Relaxed structures from a DFT study of RhCp(CO)2 adsorbed on Rh(111) precovered with 5.7 CO per nm²

They can include metastable forms and reference structures, such as a clean host or a free molecule. Learned potentials proposed many of the starting structures, and made any amorphous part.

A slab (C16H5O11Rh101), relaxed in rev-vdW-DF2 with the first 50 atoms held:
133
Lattice="13.4753 0 0 -6.7377 11.67 0 0 0 25" pbc="T T F"
Rh 0 1.556 6
Rh 2.695 1.556 6
Rh 5.39 1.556 6
Rh 8.085 1.556 6
Rh 10.78 1.556 6
Rh -1.347 3.89 6
Rh 1.348 3.89 6
Rh 4.043 3.89 6
Rh 6.738 3.89 6
Rh 9.433 3.89 6
Rh -2.695 6.224 6
Rh 0 6.224 6
Rh 2.695 6.224 6
Rh 5.39 6.224 6
Rh 8.085 6.224 6
Rh -4.043 8.558 6
Rh -1.347 8.558 6
Rh 1.348 8.558 6
Rh 4.043 8.558 6
Rh 6.738 8.558 6
Rh -5.39 10.892 6
Rh -2.695 10.892 6
Rh 0 10.892 6
Rh 2.695 10.892 6
Rh 5.39 10.892 6
Rh 1.348 0.778 8.2
Rh 4.043 0.778 8.2
Rh 6.738 0.778 8.2
Rh 9.433 0.778 8.2
Rh 12.128 0.778 8.2
Rh 0 3.112 8.2
Rh 2.695 3.112 8.2
Rh 5.39 3.112 8.2
Rh 8.085 3.112 8.2
Rh 10.78 3.112 8.2
Rh -1.347 5.446 8.2
Rh 1.348 5.446 8.2
Rh 4.043 5.446 8.2
Rh 6.738 5.446 8.2
Rh 9.433 5.446 8.2
Rh -2.695 7.78 8.2
Rh 0 7.78 8.2
Rh 2.695 7.78 8.2
Rh 5.39 7.78 8.2
Rh 8.085 7.78 8.2
Rh -4.043 10.114 8.2
Rh -1.347 10.114 8.2
Rh 1.348 10.114 8.2
Rh 4.043 10.114 8.2
Rh 6.738 10.114 8.2
Rh 6.734 2.339 10.343
Rh 8.089 0 10.371
Rh 10.78 -0.001 10.37
Rh 13.472 -0.001 10.35
Rh 1.342 2.33 10.359
Rh 4.046 2.337 10.365
Rh 9.433 2.331 10.37
Rh 12.112 2.329 10.39
Rh -2.688 4.664 10.368
Rh 0 4.665 10.364
Rh 2.699 4.668 10.359
Rh 5.388 4.664 10.362
Rh 8.091 4.679 10.351
Rh -1.349 7.002 10.361
Rh 1.347 7.001 10.365
Rh 4.049 7.006 10.36
Rh 6.743 7.001 10.365
Rh 9.431 7.001 10.365
Rh -5.385 9.339 10.366
Rh -2.697 9.33 10.364
Rh 0.003 9.335 10.366
Rh 5.392 9.335 10.366
Rh 2.69 9.361 10.394
Rh -4.044 11.667 10.368
Rh -1.353 11.663 10.36
Rh 8.064 1.561 12.516
Rh 8.087 6.195 12.497
Rh 5.404 10.908 12.505
Rh 5.414 1.534 12.572
Rh 0.029 1.552 12.578
Rh -1.357 3.885 12.587
Rh 4.079 3.906 12.584
Rh 6.775 3.865 12.572
Rh 9.414 3.894 12.611
Rh 0.025 6.196 12.57
Rh 2.678 6.226 12.593
Rh -1.365 8.547 12.64
Rh 4.043 8.534 12.58
Rh 1.36 8.551 12.588
Rh -5.415 10.866 12.578
Rh -2.704 10.925 12.576
Rh 0.004 10.885 12.599
Rh 10.823 1.545 12.722
Rh 2.714 1.559 12.66
Rh 1.365 3.891 12.658
Rh -2.695 6.237 12.658
Rh 5.398 6.225 12.666
Rh 6.731 8.545 12.679
Rh -4.039 8.55 12.665
Rh 2.716 10.872 12.745
C 4.076 0.749 14.024
C 5.418 4.62 13.996
C -2.669 4.673 13.999
C 1.35 5.492 14.038
C -0.019 9.324 13.988
C 1.431 2.366 14.064
C 5.437 7.727 14.095
C -2.68 7.776 14.114
C -5.395 9.373 14.057
C 11.228 1.304 14.605
C 2.909 10.606 14.65
Rh 9.171 1.006 14.81
O 4.178 0.7 15.205
O 1.339 2.317 15.238
O 5.45 4.492 15.177
O 10.817 4.565 15.184
O 1.34 5.59 15.215
O 0.058 9.353 15.173
O -5.385 9.502 15.231
O -2.679 7.778 15.291
O 5.325 7.784 15.266
O 12.075 1.275 15.419
H 6.3 1.875 15.404
O 3.131 9.842 15.511
H 8.24 3.754 15.643
C 7.272 1.738 15.865
C 8.289 2.729 16
C 7.752 0.533 16.471
H 0.484 11.254 16.506
C 9.377 2.149 16.741
C 9.044 0.802 17.045
H 10.305 2.658 16.992
H 9.668 0.087 17.576

A slab (C16H5O11Rh101), relaxed in rev-vdW-DF2 with the first 50 atoms held:
133
Lattice="13.4753 0 0 -6.7377 11.67 0 0 0 25" pbc="T T F"
Rh 0 1.556 6
Rh 2.695 1.556 6
Rh 5.39 1.556 6
Rh 8.085 1.556 6
Rh 10.78 1.556 6
Rh -1.347 3.89 6
Rh 1.348 3.89 6
Rh 4.043 3.89 6
Rh 6.738 3.89 6
Rh 9.433 3.89 6
Rh -2.695 6.224 6
Rh 0 6.224 6
Rh 2.695 6.224 6
Rh 5.39 6.224 6
Rh 8.085 6.224 6
Rh -4.043 8.558 6
Rh -1.347 8.558 6
Rh 1.348 8.558 6
Rh 4.043 8.558 6
Rh 6.738 8.558 6
Rh -5.39 10.892 6
Rh -2.695 10.892 6
Rh 0 10.892 6
Rh 2.695 10.892 6
Rh 5.39 10.892 6
Rh 1.348 0.778 8.2
Rh 4.043 0.778 8.2
Rh 6.738 0.778 8.2
Rh 9.433 0.778 8.2
Rh 12.128 0.778 8.2
Rh 0 3.112 8.2
Rh 2.695 3.112 8.2
Rh 5.39 3.112 8.2
Rh 8.085 3.112 8.2
Rh 10.78 3.112 8.2
Rh -1.347 5.446 8.2
Rh 1.348 5.446 8.2
Rh 4.043 5.446 8.2
Rh 6.738 5.446 8.2
Rh 9.433 5.446 8.2
Rh -2.695 7.78 8.2
Rh 0 7.78 8.2
Rh 2.695 7.78 8.2
Rh 5.39 7.78 8.2
Rh 8.085 7.78 8.2
Rh -4.043 10.114 8.2
Rh -1.347 10.114 8.2
Rh 1.348 10.114 8.2
Rh 4.043 10.114 8.2
Rh 6.738 10.114 8.2
Rh 6.735 2.336 10.339
Rh 8.094 4.68 10.349
Rh 8.089 -0.001 10.371
Rh 10.78 0 10.37
Rh 13.472 0 10.355
Rh 1.342 2.333 10.363
Rh 4.046 2.334 10.36
Rh 9.434 2.332 10.37
Rh 12.113 2.33 10.39
Rh -2.688 4.665 10.368
Rh 0.004 4.667 10.365
Rh 2.703 4.669 10.366
Rh 5.386 4.664 10.363
Rh -1.347 7 10.364
Rh 1.348 7.003 10.364
Rh 4.042 7.005 10.366
Rh 6.736 6.998 10.361
Rh 9.431 7.001 10.366
Rh -5.388 9.336 10.365
Rh -2.696 9.329 10.363
Rh 0.003 9.332 10.368
Rh 5.391 9.338 10.352
Rh 2.688 9.358 10.396
Rh -4.043 11.668 10.365
Rh -1.352 11.662 10.358
Rh 8.067 1.557 12.512
Rh 8.056 6.206 12.5
Rh 5.397 10.879 12.505
Rh 5.414 1.529 12.57
Rh 0.027 1.553 12.577
Rh -1.356 3.888 12.586
Rh 4.077 3.877 12.577
Rh 6.783 3.856 12.567
Rh 9.417 3.896 12.609
Rh 0.032 6.199 12.564
Rh -1.369 8.547 12.642
Rh 6.736 8.545 12.587
Rh 1.333 8.569 12.585
Rh 4.057 8.553 12.583
Rh -5.414 10.876 12.586
Rh -2.706 10.923 12.575
Rh -0.002 10.89 12.598
Rh 10.826 1.546 12.718
Rh 2.711 1.553 12.661
Rh 1.366 3.893 12.665
Rh -2.698 6.237 12.658
Rh 2.681 6.228 12.668
Rh 5.409 6.22 12.684
Rh -4.038 8.549 12.667
Rh 2.715 10.876 12.761
C 4.083 0.741 14.024
C 5.465 4.513 13.981
C -2.666 4.679 14
C 4.004 7.08 14.048
C -0.019 9.327 13.994
C 8.056 9.352 14.011
C 1.436 2.361 14.067
C 1.317 5.474 14.081
C -2.705 7.782 14.114
C 11.23 1.328 14.603
C 2.924 10.633 14.664
Rh 9.169 1.04 14.809
O 4.183 0.696 15.205
O 1.344 2.307 15.241
O 5.459 4.421 15.166
O 10.818 4.574 15.185
O 4.046 7.142 15.226
O 0.051 9.368 15.179
O 7.953 9.408 15.189
O 1.205 5.533 15.252
O -2.696 7.782 15.292
O 12.074 1.303 15.42
H 6.295 1.864 15.417
O 3.167 9.904 15.547
H 8.208 3.774 15.637
C 7.272 1.744 15.874
C 8.275 2.751 15.999
C 7.774 0.55 16.483
H 0.519 11.263 16.523
C 9.377 2.19 16.735
C 9.065 0.841 17.048
H 10.298 2.713 16.977
H 9.703 0.136 17.575

A slab (C16H5O11Rh101), relaxed in rev-vdW-DF2 with the first 50 atoms held:
133
Lattice="13.4753 0 0 -6.7377 11.67 0 0 0 25" pbc="T T F"
Rh 0 1.556 6
Rh 2.695 1.556 6
Rh 5.39 1.556 6
Rh 8.085 1.556 6
Rh 10.78 1.556 6
Rh -1.347 3.89 6
Rh 1.348 3.89 6
Rh 4.043 3.89 6
Rh 6.738 3.89 6
Rh 9.433 3.89 6
Rh -2.695 6.224 6
Rh 0 6.224 6
Rh 2.695 6.224 6
Rh 5.39 6.224 6
Rh 8.085 6.224 6
Rh -4.043 8.558 6
Rh -1.347 8.558 6
Rh 1.348 8.558 6
Rh 4.043 8.558 6
Rh 6.738 8.558 6
Rh -5.39 10.892 6
Rh -2.695 10.892 6
Rh 0 10.892 6
Rh 2.695 10.892 6
Rh 5.39 10.892 6
Rh 1.348 0.778 8.2
Rh 4.043 0.778 8.2
Rh 6.738 0.778 8.2
Rh 9.433 0.778 8.2
Rh 12.128 0.778 8.2
Rh 0 3.112 8.2
Rh 2.695 3.112 8.2
Rh 5.39 3.112 8.2
Rh 8.085 3.112 8.2
Rh 10.78 3.112 8.2
Rh -1.347 5.446 8.2
Rh 1.348 5.446 8.2
Rh 4.043 5.446 8.2
Rh 6.738 5.446 8.2
Rh 9.433 5.446 8.2
Rh -2.695 7.78 8.2
Rh 0 7.78 8.2
Rh 2.695 7.78 8.2
Rh 5.39 7.78 8.2
Rh 8.085 7.78 8.2
Rh -4.043 10.114 8.2
Rh -1.347 10.114 8.2
Rh 1.348 10.114 8.2
Rh 4.043 10.114 8.2
Rh 6.738 10.114 8.2
Rh -1.352 2.345 10.345
Rh 0.002 0.002 10.361
Rh 2.689 0.003 10.374
Rh 5.392 0.001 10.361
Rh 1.351 2.328 10.36
Rh 4.034 2.325 10.395
Rh 6.738 2.33 10.365
Rh 9.427 2.33 10.366
Rh -2.692 4.667 10.368
Rh -0.001 4.673 10.361
Rh 2.694 4.675 10.362
Rh 5.392 4.662 10.369
Rh 8.085 4.668 10.356
Rh -4.038 7.002 10.364
Rh -1.348 7.007 10.369
Rh 1.345 7.007 10.367
Rh 4.045 7 10.367
Rh 6.732 7.005 10.363
Rh -2.691 9.335 10.361
Rh 0.005 9.341 10.382
Rh 2.688 9.335 10.366
Rh 5.389 9.334 10.366
Rh -5.384 9.352 10.371
Rh 1.346 11.667 10.382
Rh 4.04 11.665 10.35
Rh -0.015 1.575 12.514
Rh 5.39 1.572 12.519
Rh -1.323 3.846 12.496
Rh -4.078 8.556 12.508
Rh 5.397 10.93 12.522
Rh 10.812 1.543 12.574
Rh 1.334 3.889 12.605
Rh 4.037 3.894 12.589
Rh 6.723 3.901 12.588
Rh 2.654 6.21 12.587
Rh 8.125 6.224 12.584
Rh 6.744 8.543 12.583
Rh 1.376 8.572 12.585
Rh -2.695 10.867 12.563
Rh 2.732 10.88 12.586
Rh 2.716 1.568 12.709
Rh 8.091 1.555 12.694
Rh 9.436 3.896 12.659
Rh -2.685 6.213 12.666
Rh -0.003 6.221 12.663
Rh 5.388 6.237 12.654
Rh -1.34 8.557 12.658
Rh 4.061 8.551 12.67
Rh -5.402 10.855 12.694
Rh -0.024 10.914 12.74
C 9.533 2.363 14.036
C 5.386 4.644 14.008
C 1.42 5.406 14.04
C 2.7 9.35 14.015
C 9.385 5.472 14.081
C -1.329 6.958 14.095
C 5.43 7.802 14.069
C -1.44 10.036 14.091
C 7.219 0.556 14.213
C 3.115 1.456 14.598
C -5.08 10.548 14.579
Rh 1.077 0.885 14.797
O 9.686 2.304 15.211
O 5.374 4.548 15.187
O 1.482 5.35 15.224
O 5.54 7.868 15.245
O 2.603 9.415 15.194
O 9.289 5.522 15.255
O -1.325 6.957 15.275
O -1.601 10.095 15.257
O 7.137 0.623 15.378
O 3.932 1.599 15.429
H -0.785 3.211 15.419
O -4.763 9.745 15.379
H 11.627 0.719 15.597
C -0.316 2.341 15.876
C 12.601 1.029 15.968
C 0.969 2.315 16.51
H 1.648 3.162 16.587
C 0.059 0.204 16.683
H 6.663 10.817 16.903
C 1.189 0.997 17.036
H 2.073 0.66 17.57

A slab (C16H5O11Rh101), relaxed in rev-vdW-DF2 with the first 50 atoms held:
133
Lattice="13.4753 0 0 -6.7377 11.67 0 0 0 25" pbc="T T F"
Rh 0 1.556 6
Rh 2.695 1.556 6
Rh 5.39 1.556 6
Rh 8.085 1.556 6
Rh 10.78 1.556 6
Rh -1.347 3.89 6
Rh 1.348 3.89 6
Rh 4.043 3.89 6
Rh 6.738 3.89 6
Rh 9.433 3.89 6
Rh -2.695 6.224 6
Rh 0 6.224 6
Rh 2.695 6.224 6
Rh 5.39 6.224 6
Rh 8.085 6.224 6
Rh -4.043 8.558 6
Rh -1.347 8.558 6
Rh 1.348 8.558 6
Rh 4.043 8.558 6
Rh 6.738 8.558 6
Rh -5.39 10.892 6
Rh -2.695 10.892 6
Rh 0 10.892 6
Rh 2.695 10.892 6
Rh 5.39 10.892 6
Rh 1.348 0.778 8.2
Rh 4.043 0.778 8.2
Rh 6.738 0.778 8.2
Rh 9.433 0.778 8.2
Rh 12.128 0.778 8.2
Rh 0 3.112 8.2
Rh 2.695 3.112 8.2
Rh 5.39 3.112 8.2
Rh 8.085 3.112 8.2
Rh 10.78 3.112 8.2
Rh -1.347 5.446 8.2
Rh 1.348 5.446 8.2
Rh 4.043 5.446 8.2
Rh 6.738 5.446 8.2
Rh 9.433 5.446 8.2
Rh -2.695 7.78 8.2
Rh 0 7.78 8.2
Rh 2.695 7.78 8.2
Rh 5.39 7.78 8.2
Rh 8.085 7.78 8.2
Rh -4.043 10.114 8.2
Rh -1.347 10.114 8.2
Rh 1.348 10.114 8.2
Rh 4.043 10.114 8.2
Rh 6.738 10.114 8.2
Rh 5.386 0 10.35
Rh 1.333 2.326 10.346
Rh 6.738 2.338 10.345
Rh 8.081 4.671 10.344
Rh 1.352 7.005 10.348
Rh -0.001 -0.001 10.361
Rh 2.697 0 10.369
Rh 10.779 0.001 10.38
Rh 4.042 2.331 10.364
Rh 9.439 2.331 10.364
Rh 12.111 2.335 10.394
Rh -2.692 4.67 10.362
Rh 0.003 4.67 10.369
Rh 2.71 4.663 10.361
Rh 5.383 4.673 10.387
Rh -4.043 7.006 10.361
Rh -1.342 6.994 10.365
Rh 4.044 7.008 10.363
Rh 6.735 7.002 10.37
Rh -5.39 9.336 10.368
Rh -2.698 9.331 10.361
Rh 0.002 9.334 10.364
Rh 5.392 9.332 10.364
Rh 2.69 9.359 10.393
Rh 1.353 11.668 10.372
Rh 5.442 1.549 12.503
Rh 0.004 1.574 12.507
Rh 8.073 1.563 12.521
Rh 6.764 3.857 12.507
Rh 2.682 1.567 12.588
Rh 1.375 3.864 12.587
Rh 9.417 3.901 12.59
Rh 0.049 6.22 12.574
Rh 2.691 6.222 12.565
Rh 8.063 6.205 12.572
Rh -4.009 8.551 12.567
Rh 1.332 8.551 12.587
Rh 4.018 8.559 12.588
Rh -2.691 10.924 12.587
Rh -0.024 10.905 12.598
Rh 5.416 10.872 12.572
Rh 10.821 1.558 12.701
Rh -1.344 3.901 12.682
Rh 4.064 3.852 12.694
Rh -2.709 6.245 12.659
Rh 5.402 6.221 12.68
Rh -1.359 8.552 12.655
Rh 6.766 8.571 12.672
Rh -5.389 10.897 12.673
Rh 2.714 10.878 12.738
C 2.736 0.015 14.011
C 0.144 4.691 13.995
C 10.645 4.726 14.032
C 3.931 6.996 13.991
C 6.904 6.989 14.05
C -0.012 9.321 13.996
C -2.718 7.809 14.077
C 6.759 10.105 14.087
C 4.061 3.664 14.526
C 11.245 1.421 14.592
C 3.019 10.632 14.635
Rh 9.203 1.001 14.805
O 2.845 0.081 15.19
O 0.2 4.74 15.177
O 10.586 4.659 15.216
O 6.966 6.907 15.228
O 3.864 6.999 15.173
O -2.827 7.873 15.249
O 0.072 9.37 15.181
O 6.631 10.177 15.257
H 6.259 1.419 15.403
O 12.104 1.513 15.39
H 7.873 3.614 15.531
O 3.316 9.893 15.495
O 4.087 3.546 15.673
C 7.24 1.476 15.869
C 8.085 2.627 15.937
C 7.912 0.4 16.536
H 0.8 11.053 16.625
C 9.267 2.261 16.667
H 10.107 2.921 16.865
C 9.154 0.894 17.054
H 9.894 0.316 17.6
